Relaxed structures: P21/m Zn3Mo2O9(001) on Fd-3m Ca2Ta2O7(100)

1 cell of Zn3Mo2O9(001) on 1 of Ca2Ta2O7(100), with [100] along [011]; the film is strained by +3.8% and −4.7% in the plane and +0.1% along its normal. The learned potential PET-MAD placed the film on the substrate, for up to three pairs of terminations. DFT then relaxed up to 6 Å on each side of the interface, with the rest of the substrate held and the rest of the film rigid, and the same atoms of each slab alone.

The interface (14 Ca, 12 Mo, 103 O, 14 Ta and 18 Zn atoms), relaxed in r2SCAN+rVV10:
161
Lattice="7.3624 0 0 0 7.3624 0 0 0 56" pbc="T T F"
O 6.198 1.762 7.433
Ca 4.042 1.666 8.754
Ta 7.317 1.799 8.845
O 0.443 3.461 9.319
O 1.456 0.627 9.38
O 6.111 5.891 9.933
O 3.702 3.273 9.987
O 5.98 1.492 10.104
O 3.764 0.005 10.477
Ca 5.628 3.789 11.019
Ta 5.646 7.126 11.118
Ta 1.981 0.118 11.207
Ca 1.924 3.752 11.174
O 0.133 7.338 11.855
O 2.256 1.55 12.334
O 2.337 5.907 12.263
O 0.037 3.694 12.459
O 5.164 5.869 12.505
O 5.15 1.343 12.558
O 3.668 3.697 13.076
Ca 7.352 1.842 13.718
Ta 3.79 1.857 13.718
Ta 3.693 5.524 13.77
Ca 7.355 5.497 13.769
O 3.681 0 14.449
O 0 0 15.044
O 2.261 2.261 15.044
O 5.101 2.261 15.044
O 2.261 5.101 15.044
O 5.101 5.101 15.044
O 0 3.681 15.639
Ca 1.841 0 16.345
Ca 5.522 0 16.345
Ta 1.841 3.681 16.345
Ta 5.522 3.681 16.345
O 3.681 3.681 17.052
O 3.681 0 17.647
O 1.42 2.261 17.647
O 5.943 2.261 17.647
O 1.42 5.101 17.647
O 5.943 5.101 17.647
O 0 0 18.242
Ta 0 1.841 18.948
Ca 3.681 1.841 18.948
Ta 0 5.522 18.948
Ca 3.681 5.522 18.948
O 0 3.681 19.655
O 1.42 1.42 20.25
O 5.943 1.42 20.25
O 3.681 3.681 20.25
O 1.42 5.943 20.25
O 5.943 5.943 20.25
O 3.681 0 20.845
Ca 1.827 3.678 21.461
Ca 5.496 3.754 21.503
Ta 5.512 0.003 21.564
Ta 1.862 7.254 21.574
O 0.009 7.361 22.235
O 7.351 3.754 22.612
O 5.154 5.927 22.807
O 2.15 1.489 22.906
O 2.318 5.976 22.899
O 5.129 1.41 22.969
O 3.783 3.65 23.512
Ca 7.325 1.854 23.842
Ca 0.048 5.516 24.025
Ta 3.528 1.806 24.107
Ta 3.96 5.443 24.348
O 3.755 0.007 24.781
O 0.403 3.549 25.189
O 5.446 5.105 25.375
O 0.375 0.252 25.469
O 2.666 5.085 25.709
O 2.834 2.281 25.809
Ta 1.465 3.688 26.634
Ca 2.252 7.186 26.63
Zn 6.901 0.891 27.085
Zn 6.135 5.455 27.149
O 0.698 5.256 27.411
O 5.417 7.174 27.556
O 0.211 2.604 27.663
O 2.648 3.534 28.433
O 1.177 0.403 28.688
O 5.514 4.304 28.826
Zn 0.067 3.675 29.256
Zn 4.868 7.164 29.316
O 3.245 5.997 29.421
O 4.498 1.767 29.454
Mo 4.058 3.443 29.506
Mo 1.638 6.629 29.954
O 0.404 5.416 30.177
O 0.822 2.999 30.886
O 5.595 7.043 31.05
O 3.773 3.712 31.228
O 1.842 0.022 31.532
Mo 0.668 3.401 32.606
Mo 5.11 7.065 32.742
O 6.322 3.545 32.935
Zn 4.431 3.365 33.07
O 4.278 1.216 33.192
O 4.111 5.671 33.16
O 1.453 4.812 33.33
Zn 1.094 7.085 33.303
O 1.286 1.91 33.365
O 6.571 6.944 33.706
Zn 2.886 1.546 34.84
O 3.592 3.379 34.789
Zn 2.884 5.227 34.84
O 2.174 7.078 34.886
O 6.56 3.491 35.971
O 4.474 1.179 36.314
O 4.321 5.636 36.347
Zn 4.674 3.38 36.373
O 1.505 1.885 36.49
O 1.645 4.794 36.514
Zn 1.338 7.088 36.608
O 6.808 6.928 36.744
Mo 0.659 3.39 36.936
Mo 5.099 7.054 37.071
O 4.559 3.364 38.276
O 1.885 7.065 38.451
O 0.236 3.393 38.65
O 4.918 7.088 38.824
Mo 4.381 3.401 40.029
Mo 1.461 7.065 40.164
O 2.673 3.545 40.358
Zn 0.782 3.365 40.492
O 0.628 1.216 40.615
O 0.461 5.671 40.583
Zn 4.807 7.085 40.726
O 4.999 1.91 40.788
O 5.166 4.812 40.752
O 2.921 6.944 41.129
O 7.305 3.379 42.212
Zn 6.599 1.546 42.262
Zn 6.597 5.227 42.263
O 5.887 7.078 42.309
O 2.91 3.491 43.394
O 0.781 1.193 43.74
O 0.782 5.632 43.693
Zn 1.003 3.419 43.831
O 5.285 1.959 43.933
O 3.24 7.099 43.945
O 5.343 4.861 43.96
Zn 5.147 7.056 44.088
Mo 4.38 3.422 44.344
Mo 1.552 7.084 44.368
O 0.684 3.447 45.719
O 5.631 7.074 45.931
O 3.905 3.399 46.051
O 1.515 7.051 46.124
Mo 0.729 3.491 47.494
Zn 4.645 2.941 47.718
Mo 5.264 6.995 47.669
Zn 1.132 0.199 47.883
O 4.419 5.54 48.05
O 4.312 1.093 48.123
O 1.592 2.038 48.126
O 6.417 3.408 48.103
O 1.466 4.939 48.059
O 6.816 7.047 48.55

The strained slab of P21/m Zn3Mo2O9(001) alone (12 Mo, 54 O and 18 Zn atoms), relaxed in r2SCAN+rVV10:
84
Lattice="7.3624 0 0 0 7.3624 0 0 0 34.56" pbc="T T F"
O 7.053 3.342 6.72
O 6.004 7.024 6.784
Zn 6.543 1.5 6.891
Zn 6.545 5.185 6.891
O 2.807 3.345 7.824
O 0.73 1.126 8.239
Zn 0.906 3.341 8.201
O 0.728 5.551 8.247
O 5.172 1.877 8.442
O 5.174 4.812 8.44
Zn 5.054 7.023 8.444
O 3.144 7.021 8.478
Mo 4.244 3.346 8.825
Mo 1.461 7.021 8.929
O 0.849 3.324 10.127
O 5.566 7.029 10.309
O 3.776 3.349 10.521
O 1.356 7.025 10.681
Mo 0.668 3.361 11.874
Mo 5.111 7.025 12.01
O 6.323 3.504 12.203
Zn 4.432 3.325 12.338
O 4.111 5.631 12.428
O 4.279 1.175 12.46
O 1.287 1.87 12.633
O 1.454 4.771 12.598
Zn 1.095 7.045 12.571
O 6.571 6.903 12.974
Zn 2.886 1.506 14.108
O 3.593 3.338 14.057
Zn 2.885 5.187 14.108
O 2.174 7.038 14.155
O 6.56 3.45 15.24
O 4.474 1.139 15.582
Zn 4.675 3.34 15.642
O 4.322 5.596 15.615
O 1.506 1.844 15.758
O 1.645 4.754 15.783
Zn 1.338 7.048 15.877
O 6.809 6.887 16.012
Mo 0.66 3.349 16.204
Mo 5.1 7.014 16.34
O 4.56 3.323 17.544
O 1.886 7.024 17.719
O 0.237 3.352 17.918
O 4.919 7.048 18.093
Mo 4.381 3.361 19.297
Mo 1.462 7.025 19.433
O 2.674 3.504 19.626
Zn 0.782 3.325 19.761
O 0.629 1.175 19.883
O 0.462 5.631 19.851
O 5.167 4.771 20.021
Zn 4.808 7.045 19.994
O 5 1.87 20.056
O 2.922 6.903 20.397
Zn 6.599 1.506 21.531
O 7.306 3.338 21.48
Zn 6.598 5.187 21.531
O 5.887 7.038 21.577
O 2.911 3.45 22.663
O 0.781 1.153 23.009
O 0.783 5.591 22.961
Zn 1.004 3.379 23.099
O 5.286 1.918 23.201
O 5.343 4.821 23.229
O 3.24 7.059 23.213
Zn 5.148 7.016 23.356
Mo 4.38 3.381 23.613
Mo 1.553 7.043 23.636
O 0.685 3.406 24.987
O 5.632 7.033 25.199
O 3.905 3.358 25.319
O 1.516 7.011 25.393
Mo 0.729 3.45 26.762
Mo 5.265 6.954 26.937
Zn 4.646 2.901 26.987
Zn 1.133 0.159 27.151
O 1.466 4.898 27.327
O 4.42 5.5 27.318
O 4.313 1.052 27.392
O 1.593 1.997 27.394
O 6.418 3.368 27.371
O 6.817 7.006 27.818

The interface (14 Ca, 12 Mo, 103 O, 14 Ta and 18 Zn atoms), relaxed in r2SCAN+rVV10:
161
Lattice="7.3624 0 0 0 7.3624 0 0 0 56" pbc="T T F"
O 6.198 1.762 7.238
Ca 4.042 1.666 8.559
Ta 7.317 1.799 8.65
O 0.443 3.461 9.124
O 1.456 0.627 9.184
O 6.111 5.891 9.737
O 3.702 3.273 9.791
O 5.98 1.492 9.909
O 3.764 0.005 10.282
Ca 5.628 3.789 10.824
Ta 5.646 7.126 10.923
Ta 1.981 0.118 11.012
Ca 1.924 3.752 10.979
O 0.133 7.338 11.659
O 2.256 1.55 12.138
O 2.337 5.907 12.067
O 0.037 3.694 12.264
O 5.164 5.869 12.31
O 5.15 1.343 12.363
O 3.668 3.697 12.881
Ca 7.352 1.842 13.523
Ta 3.79 1.857 13.523
Ta 3.693 5.524 13.575
Ca 7.355 5.497 13.574
O 3.681 0 14.254
O 0 0 14.849
O 2.261 2.261 14.849
O 5.101 2.261 14.849
O 2.261 5.101 14.849
O 5.101 5.101 14.849
O 0 3.681 15.444
Ca 1.841 0 16.15
Ca 5.522 0 16.15
Ta 1.841 3.681 16.15
Ta 5.522 3.681 16.15
O 3.681 3.681 16.857
O 3.681 0 17.452
O 1.42 2.261 17.452
O 5.943 2.261 17.452
O 1.42 5.101 17.452
O 5.943 5.101 17.452
O 0 0 18.047
Ta 0 1.841 18.753
Ca 3.681 1.841 18.753
Ta 0 5.522 18.753
Ca 3.681 5.522 18.753
O 0 3.681 19.46
O 1.42 1.42 20.055
O 5.943 1.42 20.055
O 3.681 3.681 20.055
O 1.42 5.943 20.055
O 5.943 5.943 20.055
O 3.681 0 20.649
Ca 1.829 3.702 21.339
Ca 5.538 3.714 21.322
Ta 5.525 7.352 21.336
Ta 1.84 7.251 21.385
O 7.354 0.029 22.008
O 7.357 3.669 22.587
O 2.318 5.933 22.618
O 5.163 5.9 22.603
O 2.158 1.474 22.728
O 5.113 1.384 22.786
O 3.757 3.609 23.331
Ta 3.564 1.765 23.871
Ca 7.273 1.803 23.864
Ca 7.339 5.43 24.035
Ta 3.975 5.462 24.084
O 3.708 7.358 24.618
O 0.302 0.023 25.026
O 2.368 5.068 25.207
O 5.272 5.071 25.228
O 0.272 3.417 25.607
O 2.869 2.222 25.699
Ca 1.956 7.215 26.252
Ta 1.829 3.735 26.443
O 5.675 1.828 27.479
O 1.724 5.303 27.67
O 3.526 3.674 27.85
O 3.597 7.092 27.999
Zn 3.878 1.743 28.154
O 0.976 2.809 28.165
O 0.39 0.112 28.361
Zn 0.007 5.554 28.413
O 5.519 5.277 28.548
Mo 7.021 1.686 28.589
Mo 3.764 5.384 28.607
O 3.335 1.704 29.998
O 6.392 1.84 30.229
O 0.475 5.106 30.234
O 3.421 5.345 30.324
Mo 3.031 1.658 31.718
Mo 0.056 5.268 31.906
O 1.303 1.628 31.961
Zn 6.758 1.624 32.135
O 6.541 6.796 32.221
O 6.461 3.836 32.33
Zn 3.451 5.333 32.337
O 3.728 0.171 32.418
O 3.703 3.127 32.462
O 1.562 5.211 32.798
O 5.946 1.646 33.881
Zn 5.238 3.494 33.932
Zn 5.24 7.176 33.931
O 4.528 5.345 33.978
O 1.551 1.758 35.063
O 6.675 3.904 35.439
O 6.828 6.809 35.406
Zn 7.028 1.647 35.465
O 3.86 0.152 35.582
O 3.999 3.062 35.606
Zn 3.692 5.356 35.7
O 1.8 5.195 35.836
Mo 3.013 1.657 36.028
Mo 0.091 5.322 36.163
O 6.913 1.631 37.367
O 4.239 5.332 37.543
O 2.59 1.66 37.742
O 7.272 5.355 37.916
Mo 6.735 1.669 39.121
Mo 3.815 5.332 39.256
O 5.027 1.812 39.45
Zn 3.136 1.633 39.584
O 2.815 3.938 39.675
O 2.982 6.846 39.707
O 0.158 3.079 39.844
Zn 7.161 5.353 39.818
O 7.353 0.178 39.88
O 5.275 5.211 40.221
O 2.297 1.646 41.304
Zn 1.589 3.494 41.355
O 0.878 5.345 41.401
Zn 1.59 7.176 41.354
O 5.264 1.758 42.486
O 3.178 6.809 42.829
Zn 3.378 1.647 42.888
O 3.026 3.904 42.862
O 0.21 0.152 43.004
O 0.349 3.062 43.029
Zn 0.042 5.356 43.123
O 5.513 5.195 43.259
Mo 6.726 1.657 43.45
Mo 3.804 5.322 43.586
O 3.087 1.655 44.777
O 0.695 5.334 44.935
O 6.276 1.655 45.151
O 3.639 5.354 45.33
Mo 3.012 1.657 46.533
Mo 0.226 5.338 46.632
O 1.338 1.657 47.012
Zn 6.796 1.663 47.017
O 6.673 3.862 47.02
O 6.679 6.817 47.018
O 3.733 0.183 47.215
O 3.735 3.135 47.21
Zn 3.556 5.338 47.259
O 1.663 5.335 47.628
Zn 5.288 3.498 48.565
Zn 5.294 7.179 48.564
O 5.81 1.659 48.654
O 4.788 5.34 48.721

The strained slab of P21/m Zn3Mo2O9(001) alone (12 Mo, 54 O and 18 Zn atoms), relaxed in r2SCAN+rVV10:
84
Lattice="7.3624 0 0 0 7.3624 0 0 0 34.56" pbc="T T F"
O 5.031 1.64 6.724
O 0.183 0.256 7.178
O 0.053 3.164 7.235
O 3.023 3.769 7.234
O 5.43 5.31 7.222
O 2.888 6.677 7.176
Zn 3.331 1.175 7.381
Mo 6.575 1.708 7.618
Zn 7.219 5.755 7.558
Mo 3.748 5.223 7.806
O 3.017 1.644 9.167
O 0.59 5.32 9.239
O 6.202 1.627 9.354
O 3.778 5.264 9.581
Mo 2.931 1.624 10.922
Mo 0.107 5.285 10.945
Zn 6.687 1.651 11.199
O 1.235 1.621 11.314
O 6.489 3.852 11.315
O 6.557 6.745 11.359
Zn 3.48 5.289 11.467
O 3.695 0.156 11.567
O 3.705 3.071 11.603
O 1.575 5.199 11.898
O 5.959 1.634 12.982
Zn 5.251 3.483 13.032
Zn 5.252 7.164 13.032
O 4.54 5.334 13.079
O 1.563 1.746 14.164
O 6.688 3.892 14.54
O 6.84 6.797 14.507
Zn 7.04 1.636 14.566
O 3.872 0.14 14.682
O 4.011 3.05 14.707
Zn 3.704 5.344 14.801
O 1.812 5.183 14.937
Mo 3.025 1.645 15.128
Mo 0.103 5.31 15.264
O 6.925 1.619 16.468
O 4.252 5.32 16.644
O 2.602 1.648 16.842
O 7.284 5.344 17.017
Mo 6.747 1.657 18.221
Mo 3.827 5.321 18.357
O 5.039 1.8 18.55
Zn 3.148 1.621 18.685
O 2.828 3.927 18.775
O 2.995 6.834 18.808
O 0.17 3.067 18.945
Zn 7.173 5.341 18.918
O 0.003 0.166 18.98
O 5.288 5.199 19.321
O 2.309 1.634 20.405
Zn 1.601 3.483 20.455
O 0.891 5.334 20.502
Zn 1.603 7.164 20.455
O 5.277 1.746 21.587
O 3.191 6.797 21.929
Zn 3.391 1.636 21.989
O 3.038 3.892 21.962
O 0.222 0.14 22.105
O 0.362 3.05 22.13
Zn 0.055 5.344 22.224
O 5.525 5.183 22.36
Mo 6.738 1.645 22.551
Mo 3.816 5.31 22.687
O 3.1 1.643 23.878
O 0.708 5.323 24.036
O 6.288 1.644 24.251
O 3.651 5.342 24.431
Mo 3.024 1.646 25.634
Mo 0.238 5.326 25.733
O 1.35 1.645 26.113
Zn 6.809 1.651 26.118
O 6.686 3.85 26.121
O 6.691 6.806 26.118
O 3.745 0.171 26.316
O 3.747 3.123 26.31
Zn 3.568 5.327 26.359
O 1.675 5.323 26.729
Zn 5.3 3.486 27.666
Zn 5.306 7.167 27.665
O 5.822 1.647 27.754
O 4.801 5.328 27.821

The interface (14 Ca, 12 Mo, 103 O, 14 Ta and 18 Zn atoms), relaxed in r2SCAN+rVV10:
161
Lattice="7.3624 0 0 0 7.3624 0 0 0 56" pbc="T T F"
O 6.198 1.762 6.564
Ca 4.042 1.666 7.885
Ta 7.317 1.799 7.976
O 0.443 3.461 8.45
O 1.456 0.627 8.51
O 3.702 3.273 9.117
O 6.111 5.891 9.063
O 5.98 1.492 9.235
O 3.764 0.005 9.608
Ca 5.628 3.789 10.15
Ta 5.646 7.126 10.249
Ta 1.981 0.118 10.338
Ca 1.924 3.752 10.304
O 0.133 7.338 10.985
O 2.337 5.907 11.393
O 2.256 1.55 11.464
O 0.037 3.694 11.59
O 5.164 5.869 11.636
O 5.15 1.343 11.689
O 3.668 3.697 12.207
Ca 7.352 1.842 12.848
Ta 3.79 1.857 12.848
Ta 3.693 5.524 12.901
Ca 7.355 5.497 12.9
O 3.681 0 13.579
O 0 0 14.174
O 2.261 2.261 14.174
O 5.101 2.261 14.174
O 2.261 5.101 14.174
O 5.101 5.101 14.174
O 0 3.681 14.769
Ca 1.841 0 15.476
Ca 5.522 0 15.476
Ta 1.841 3.681 15.476
Ta 5.522 3.681 15.476
O 3.681 3.681 16.182
O 3.681 0 16.777
O 1.42 2.261 16.777
O 5.943 2.261 16.777
O 1.42 5.101 16.777
O 5.943 5.101 16.777
O 0 0 17.372
Ta 0 1.841 18.079
Ca 3.681 1.841 18.079
Ta 0 5.522 18.079
Ca 3.681 5.522 18.079
O 0 3.681 18.785
O 1.42 1.42 19.38
O 5.943 1.42 19.38
O 3.681 3.681 19.38
O 1.42 5.943 19.38
O 5.943 5.943 19.38
O 3.681 0 19.975
Ca 1.834 3.714 20.666
Ca 5.534 3.728 20.661
Ta 1.84 7.253 20.708
Ta 5.521 7.35 20.659
O 7.352 0.019 21.344
O 0.002 3.699 21.918
O 5.132 5.928 21.935
O 2.157 1.486 22.025
O 2.295 5.947 21.966
O 5.139 1.414 22.098
O 3.721 3.642 22.598
Ca 7.307 1.779 23.13
Ta 3.573 1.788 23.161
Ta 3.942 5.458 23.419
Ca 7.347 5.487 23.361
O 3.714 0.012 23.923
O 0.49 0.066 24.376
O 5.286 5.063 24.498
O 2.379 5.079 24.67
O 2.97 2.332 24.944
O 0.178 3.39 24.854
Ca 2.115 7.276 25.642
Ta 1.708 3.639 25.707
O 4.236 6.592 27.036
O 1.413 1.917 27.058
O 1.469 4.677 27.254
Mo 4.693 6.151 28.629
Mo 1.134 1.711 28.798
O 6.195 5.179 28.838
Zn 1.014 5.396 28.886
O 1.035 7.348 28.981
O 3.31 5.304 29.34
O 7.03 2.482 29.41
O 4.978 0.273 29.584
O 2.575 2.358 29.658
Zn 4.53 1.988 29.911
Zn 6.556 4.145 30.67
O 0.979 4.884 30.786
O 4.751 3.483 30.98
Zn 2.854 4.225 30.972
O 1.023 0.545 32.007
O 3.245 5.717 32.421
O 6.132 5.726 32.361
Zn 0.892 5.994 32.363
O 2.481 2.953 32.575
O 6.949 2.958 32.571
O 4.679 0.806 32.698
Zn 4.881 2.717 32.716
Mo 1.035 2.017 32.972
Mo 4.7 6.457 33.108
O 1.009 5.916 34.312
O 4.711 3.243 34.487
O 1.038 1.594 34.686
O 4.734 6.276 34.861
Mo 1.047 5.738 36.065
Mo 4.711 2.818 36.201
O 1.19 4.03 36.394
Zn 1.011 2.139 36.529
O 3.317 1.819 36.619
O 6.224 1.986 36.651
Zn 4.731 6.164 36.762
O 6.918 6.357 36.824
O 2.457 6.524 36.789
O 4.589 4.279 37.165
O 1.024 1.3 38.248
Zn 2.873 0.592 38.299
Zn 6.554 0.594 38.299
O 4.724 7.244 38.345
O 1.136 4.268 39.431
O 3.282 2.029 39.806
O 6.187 2.182 39.773
Zn 1.026 2.382 39.833
O 6.893 6.576 39.949
O 2.44 6.715 39.973
Zn 4.734 6.408 40.067
O 4.573 4.516 40.203
Mo 1.035 5.73 40.395
Mo 4.7 2.807 40.53
O 1.009 2.267 41.735
O 4.711 6.956 41.91
O 1.038 5.306 42.109
O 4.734 2.626 42.283
Mo 1.047 2.089 43.488
Mo 4.711 6.531 43.624
O 1.19 0.381 43.817
Zn 1.02 5.825 43.901
O 3.284 5.569 44.02
O 6.181 5.618 44.019
Zn 4.758 2.543 44.188
O 6.941 2.753 44.24
O 2.475 2.864 44.2
O 4.685 0.639 44.601
O 1.03 5.019 45.627
O 4.725 3.614 45.791
Zn 2.896 4.373 45.785
Zn 6.529 4.408 45.825
O 1.015 1.017 46.741
Zn 1.096 6.55 46.716
O 3.178 6.185 46.939
O 6.23 6.194 46.934
Zn 4.707 2.681 47.446
O 2.598 3.267 47.553
O 6.827 3.277 47.577
Mo 4.71 6.628 47.818
Mo 1.029 2.389 47.877
O 4.711 1.008 48.239
O 4.715 5.707 49.234
O 1.039 1.777 49.444

The strained slab of P21/m Zn3Mo2O9(001) alone (12 Mo, 54 O and 18 Zn atoms), relaxed in r2SCAN+rVV10:
84
Lattice="7.3624 0 0 0 7.3624 0 0 0 35.84" pbc="T T F"
O 4.68 5.795 6.62
O 1.013 2.942 6.964
O 1.037 0.331 8.093
Mo 4.703 6.274 8.23
O 4.716 0.705 8.289
Mo 1.024 2.098 8.422
O 6.224 5.646 9.005
O 3.201 5.658 9.04
Zn 1.004 6.151 9.086
O 2.53 2.575 9.32
O 6.894 2.559 9.332
Zn 4.649 2.176 9.361
Zn 6.538 4.236 10.516
Zn 2.864 4.257 10.549
O 1.015 4.987 10.563
O 4.703 3.505 10.676
O 1.023 0.549 11.721
O 6.132 5.721 12.128
O 3.246 5.709 12.161
Zn 0.984 6.012 12.176
O 2.466 2.967 12.314
O 6.94 2.964 12.325
O 4.68 0.802 12.395
Zn 4.729 2.727 12.416
Mo 1.027 2.021 12.712
Mo 4.691 6.461 12.848
O 1.001 5.921 14.052
O 4.702 3.247 14.227
O 1.03 1.598 14.426
O 4.725 6.28 14.601
Mo 1.039 5.742 15.805
Mo 4.702 2.823 15.941
O 1.182 4.035 16.134
Zn 1.003 2.143 16.269
O 3.308 1.823 16.359
O 6.216 1.99 16.391
Zn 4.723 6.169 16.502
O 2.449 6.528 16.529
O 6.91 6.361 16.564
O 4.581 4.283 16.905
Zn 2.864 0.597 18.039
Zn 6.546 0.598 18.039
O 1.016 1.305 17.988
O 4.715 7.248 18.085
O 1.128 4.272 19.171
O 3.274 2.034 19.546
O 6.179 2.186 19.513
Zn 1.018 2.386 19.573
O 6.884 6.58 19.689
O 2.432 6.719 19.713
Zn 4.726 6.412 19.808
O 4.565 4.52 19.943
Mo 1.027 5.734 20.135
Mo 4.691 2.811 20.27
O 1.001 2.271 21.475
O 4.702 6.96 21.65
O 1.03 5.311 21.849
O 4.725 2.63 22.023
Mo 1.039 2.093 23.228
Mo 4.702 6.536 23.364
O 1.182 0.385 23.557
Zn 1.012 5.829 23.641
O 3.276 5.573 23.76
O 6.172 5.622 23.759
Zn 4.749 2.548 23.928
O 2.467 2.868 23.94
O 6.932 2.757 23.98
O 4.676 0.643 24.341
O 1.022 5.023 25.367
O 4.716 3.619 25.531
Zn 2.888 4.377 25.525
Zn 6.52 4.413 25.566
O 1.007 1.021 26.481
Zn 1.088 6.554 26.456
O 3.169 6.189 26.679
O 6.222 6.198 26.674
Zn 4.699 2.685 27.186
O 2.59 3.271 27.293
O 6.819 3.282 27.317
Mo 1.021 2.394 27.617
Mo 4.702 6.633 27.558
O 4.702 1.012 27.979
O 4.707 5.711 28.974
O 1.031 1.782 29.184
